Relaxed structures: I41/amd Sn(110) on Cmcm ScSi(111)

4 cells of Sn(110) on 2 of ScSi(111), with [001] along [11-2]; the film is strained by +4.2% and +1.2% in the plane and −1.8% along its normal. The learned potential PET-MAD placed the film on the substrate, for up to three pairs of terminations. DFT then relaxed up to 6 Å on each side of the interface, with the rest of the substrate held and the rest of the film rigid, and the same atoms of each slab alone.

The interface (Sc20Si20Sn24), relaxed in r2SCAN+rVV10:
64
Lattice="-3.8385 5.2041 0 -6.8198 -5.2041 0 0 0 38.4" pbc="T T F"
Si -6.252 0.492 7.457
Si -0.923 0.492 7.457
Sc -6.428 -2.211 7.763
Sc -4.937 2.993 7.763
Sc -8.976 -0.116 8.273
Sc -3.646 -0.116 8.273
Si -7.604 2.292 8.288
Si -2.275 2.292 8.288
Si -7.712 -2.056 10.128
Si -6.221 3.148 10.128
Sc -6.379 0.393 10.258
Sc -1.05 0.393 10.258
Sc -5.127 -2.785 10.826
Sc -3.636 2.419 10.826
Si -9.157 -0.338 10.992
Si -3.828 -0.338 10.992
Si -7.683 0.505 12.694
Si -2.354 0.505 12.694
Sc -7.891 -2.251 12.847
Sc -6.401 2.953 12.847
Sc -10.444 -0.231 13.423
Sc -5.115 -0.231 13.423
Si -5.323 -2.987 13.575
Si -3.833 2.217 13.575
Si -3.847 -2.126 15.293
Si -2.357 3.076 15.298
Sc -7.9 0.329 15.454
Sc -2.571 0.331 15.457
Sc -6.612 -2.849 16.03
Sc -5.121 2.354 16.03
Si -5.303 -0.406 16.156
Si -3.809 4.798 16.16
Sc -4.028 -2.322 18.038
Si -9.214 0.457 17.967
Si -3.885 0.455 17.964
Sc -2.539 2.884 18.061
Sc -6.585 -0.275 18.515
Sc -1.254 -0.282 18.513
Si -6.756 -2.976 18.767
Si -5.277 2.208 18.766
Sn -5.036 -1.431 20.798
Sn -6.996 1.508 20.828
Sn -1.709 1.468 20.818
Sn -3.545 3.813 20.803
Sn -6.646 -2.785 22.886
Sn -5.367 2.781 22.922
Sn -8.616 -0.231 22.99
Sn -3.479 0.195 22.986
Sn -0.698 0.055 24.909
Sn -2.631 2.604 24.947
Sn -5.053 -1.3 25.03
Sn -6.996 1.294 25.012
Sn -7.247 -1.958 27.049
Sn -2.877 -0.657 27.049
Sn -9.166 0.644 27.049
Sn -4.796 1.945 27.049
Sn -4.099 -2.605 29.131
Sn -6.019 -0.003 29.131
Sn -1.649 1.298 29.131
Sn -3.568 3.9 29.131
Sn -6.283 -3.267 31.051
Sn -8.202 -0.664 31.051
Sn -3.833 0.637 31.051
Sn -5.752 3.239 31.051

The strained slab of I41/amd Sn(110) alone (Sn24), relaxed in r2SCAN+rVV10:
24
Lattice="-3.8385 5.2041 0 -6.8198 -5.2041 0 0 0 23.04" pbc="T T F"
Sn -5.833 -0.84 6.397
Sn -1.464 0.459 6.398
Sn -7.753 1.761 6.396
Sn -3.382 3.062 6.399
Sn -6.349 -3.369 8.244
Sn -8.268 -0.766 8.245
Sn -3.899 0.532 8.246
Sn -5.818 3.134 8.245
Sn -4.928 -1.766 10.523
Sn -6.848 0.836 10.523
Sn -2.478 2.136 10.524
Sn -4.397 4.738 10.523
Sn -7.214 -2.025 12.505
Sn -2.845 -0.724 12.505
Sn -9.134 0.577 12.505
Sn -4.764 1.878 12.505
Sn -4.067 -2.673 14.587
Sn -5.987 -0.071 14.587
Sn -1.617 1.23 14.587
Sn -3.536 3.832 14.587
Sn -6.251 -3.334 16.507
Sn -8.17 -0.732 16.507
Sn -3.801 0.569 16.507
Sn -5.72 3.171 16.507
